Relaxed structures: CaAl2Te4

Films of CaAl2Te4 with (100) faces were cut to different thicknesses. Each has the bulk's composition, and bare surfaces. Indices refer to the conventional cell of the ordered crystal (P4/nbm). The in-plane lattice was held at the bulk's, and all atoms relaxed.

CaAl2Te4 (P4/nbm), relaxed in PBEsol (GPAW):
{"group": "P4/nbm", "origin": 2, "cell": {"a": 7.968, "c": 6.656}, "sites": [["Al", "2c", 0.25, 0.75, 0], ["Al", "2d", 0.25, 0.75, 0.5], ["Ca", "2a", 0.25, 0.25, 0], ["Te", "8m", 0.0682, 0.5682, 0.2475]]}

CaAl2Te4 (P4/nbm), relaxed in GAM (VASP):
{"group": "P4/nbm", "origin": 2, "cell": {"a": 8.411, "c": 6.764}, "sites": [["Al", "2c", 0.25, 0.75, 0], ["Al", "2d", 0.25, 0.75, 0.5], ["Ca", "2a", 0.25, 0.25, 0], ["Te", "8m", 0.0783, 0.5783, 0.2465]]}

The (100) surface of CaAl2Te4 (P4/nbm), 4.0 Å film, relaxed in HSE06 (VASP):
7
Lattice="8.1201 0 0 0 6.7089 0 0 0 15.8975" pbc="T T F"
Te 6.563 1.65 6.624
Te 1.558 5.058 6.624
Al 0 0 7.949
Ca 4.06 0 7.949
Al 0 3.354 7.949
Te 1.558 1.65 9.274
Te 6.563 5.058 9.274

The (100) surface of CaAl2Te4 (P4/nbm), 4.0 Å film, relaxed in PBEsol (GPAW):
7
Lattice="7.968 0 0 0 6.6559 0 0 0 15.8975" pbc="T T F"
Te 6.41 1.641 6.604
Te 1.558 5.015 6.604
Al 0 0 7.949
Ca 3.984 0 7.949
Al 0 3.328 7.949
Te 1.558 1.641 9.293
Te 6.41 5.015 9.293

The (100) surface of CaAl2Te4 (P4/nbm), 4.0 Å film, relaxed in r2SCAN (VASP):
7
Lattice="8.1654 0 0 0 6.7318 0 0 0 15.8975" pbc="T T F"
Te 6.594 1.657 6.633
Te 1.571 5.075 6.633
Al 0 0 7.949
Ca 4.083 0 7.949
Al 0 3.366 7.949
Te 1.571 1.657 9.265
Te 6.594 5.075 9.265

The (100) surface of CaAl2Te4 (P4/nbm), 4.0 Å film, relaxed in GAM (VASP):
7
Lattice="8.4102 0 0 0 6.7642 0 0 0 15.8975" pbc="T T F"
Te 6.808 1.658 6.63
Te 1.603 5.106 6.63
Al 0 0 7.949
Ca 4.205 0 7.949
Al 0 3.382 7.949
Te 1.603 1.658 9.268
Te 6.808 5.106 9.268

The (100) surface of CaAl2Te4 (P4/nbm), 8.0 Å film, relaxed in HSE06 (VASP):
14
Lattice="8.1201 0 0 0 6.7089 0 0 0 19.8854" pbc="T T F"
Te 6.541 1.667 6.404
Te 1.579 5.042 6.404
Al 0 0 7.635
Al 0 3.354 7.678
Ca 4.06 0 8.32
Te 1.425 1.659 9.144
Te 6.695 5.05 9.144
Te 5.485 1.659 10.742
Te 2.635 5.05 10.742
Ca 0 0 11.565
Al 4.06 3.354 12.207
Al 4.06 0 12.25
Te 2.481 1.667 13.481
Te 5.64 5.042 13.481

The (100) surface of CaAl2Te4 (P4/nbm), 8.0 Å film, relaxed in PBEsol (GPAW):
14
Lattice="7.968 0 0 0 6.6559 0 0 0 19.8854" pbc="T T F"
Te 6.39 1.648 6.447
Te 1.578 5.008 6.447
Al 0 0 7.719
Al 0 3.328 7.744
Ca 3.984 0 8.285
Te 1.437 1.659 9.229
Te 6.531 4.997 9.229
Te 5.421 1.659 10.657
Te 2.547 4.997 10.657
Ca 0 0 11.6
Al 3.984 3.328 12.141
Al 3.984 0 12.166
Te 2.406 1.648 13.438
Te 5.562 5.008 13.438

The (100) surface of CaAl2Te4 (P4/nbm), 8.0 Å film, relaxed in r2SCAN (VASP):
14
Lattice="8.1654 0 0 0 6.7318 0 0 0 19.8854" pbc="T T F"
Te 6.573 1.672 6.4
Te 1.592 5.059 6.4
Al 0 0 7.622
Al 0 3.366 7.664
Ca 4.083 0 8.337
Te 1.431 1.667 9.13
Te 6.734 5.065 9.13
Te 5.514 1.667 10.755
Te 2.652 5.065 10.755
Ca 0 0 11.548
Al 4.083 3.366 12.221
Al 4.083 0 12.263
Te 2.491 1.672 13.486
Te 5.675 5.059 13.486

The (100) surface of CaAl2Te4 (P4/nbm), 8.0 Å film, relaxed in GAM (VASP):
14
Lattice="8.4102 0 0 0 6.7642 0 0 0 19.8854" pbc="T T F"
Te 6.795 1.686 6.301
Te 1.615 5.078 6.301
Al 0 0 7.509
Al 0 3.382 7.559
Ca 4.205 0 8.394
Te 1.444 1.664 9.05
Te 6.966 5.1 9.05
Te 5.649 1.664 10.836
Te 2.761 5.1 10.836
Ca 0 0 11.491
Al 4.205 3.382 12.327
Al 4.205 0 12.376
Te 2.59 1.686 13.585
Te 5.82 5.078 13.585

The (100) surface of CaAl2Te4 (P4/nbm), 12.0 Å film, relaxed in HSE06 (VASP):
21
Lattice="8.1201 0 0 0 6.7089 0 0 0 23.8734" pbc="T T F"
Te 6.573 1.668 6.374
Te 1.547 5.041 6.374
Al 0 0 7.649
Al 0 3.354 7.704
Ca 4.06 0 8.16
Te 1.416 1.639 9.168
Te 6.704 5.07 9.168
Te 5.536 1.667 10.549
Te 2.584 5.042 10.549
Ca 0 0 11.937
Al 4.06 0 11.937
Al 4.06 3.354 11.937
Te 2.584 1.667 13.324
Te 5.536 5.042 13.324
Te 6.704 1.639 14.706
Te 1.416 5.07 14.706
Ca 4.06 0 15.714
Al 0 0 16.224
Al 0 3.354 16.169
Te 1.547 1.668 17.5
Te 6.573 5.041 17.5

The (100) surface of CaAl2Te4 (P4/nbm), 12.0 Å film, relaxed in PBEsol (GPAW):
21
Lattice="7.968 0 0 0 6.6559 0 0 0 23.8734" pbc="T T F"
Te 6.421 1.652 6.435
Te 1.547 5.004 6.435
Al 0 0 7.743
Al 0 3.328 7.786
Ca 3.984 0 8.191
Te 1.427 1.636 9.27
Te 6.541 5.02 9.27
Te 5.471 1.659 10.528
Te 2.497 4.997 10.528
Ca 0 0 11.937
Al 3.984 0 11.937
Al 3.984 3.328 11.937
Te 2.497 1.659 13.346
Te 5.471 4.997 13.346
Te 6.541 1.636 14.603
Te 1.427 5.02 14.603
Ca 3.984 0 15.683
Al 0 0 16.13
Al 0 3.328 16.087
Te 1.547 1.652 17.439
Te 6.421 5.004 17.439

The (100) surface of CaAl2Te4 (P4/nbm), 12.0 Å film, relaxed in r2SCAN (VASP):
21
Lattice="8.1654 0 0 0 6.7318 0 0 0 23.8734" pbc="T T F"
Te 6.605 1.672 6.339
Te 1.56 5.06 6.339
Al 0 0 7.61
Al 0 3.366 7.661
Ca 4.083 0 8.147
Te 1.421 1.647 9.127
Te 6.745 5.084 9.127
Te 5.563 1.673 10.549
Te 2.602 5.059 10.549
Ca 0 0 11.937
Al 4.083 0 11.937
Al 4.083 3.366 11.937
Te 2.602 1.673 13.324
Te 5.563 5.059 13.324
Te 6.745 1.647 14.746
Te 1.421 5.084 14.746
Ca 4.083 0 15.726
Al 0 3.366 16.213
Al 0 0 16.264
Te 1.56 1.672 17.534
Te 6.605 5.06 17.534

The (100) surface of CaAl2Te4 (P4/nbm), 12.0 Å film, relaxed in GAM (VASP):
21
Lattice="8.4102 0 0 0 6.7642 0 0 0 23.8734" pbc="T T F"
Te 6.821 1.68 6.177
Te 1.589 5.084 6.177
Al 0 0 7.441
Al 0 3.382 7.491
Ca 4.205 0 8.072
Te 1.436 1.648 8.976
Te 6.974 5.116 8.976
Te 5.702 1.677 10.54
Te 2.708 5.087 10.54
Ca 0 0 11.937
Al 4.205 0 11.937
Al 4.205 3.382 11.937
Te 2.708 1.677 13.334
Te 5.702 5.087 13.334
Te 6.974 1.648 14.898
Te 1.436 5.116 14.898
Ca 4.205 0 15.802
Al 0 0 16.433
Al 0 3.382 16.382
Te 1.589 1.68 17.696
Te 6.821 5.084 17.696
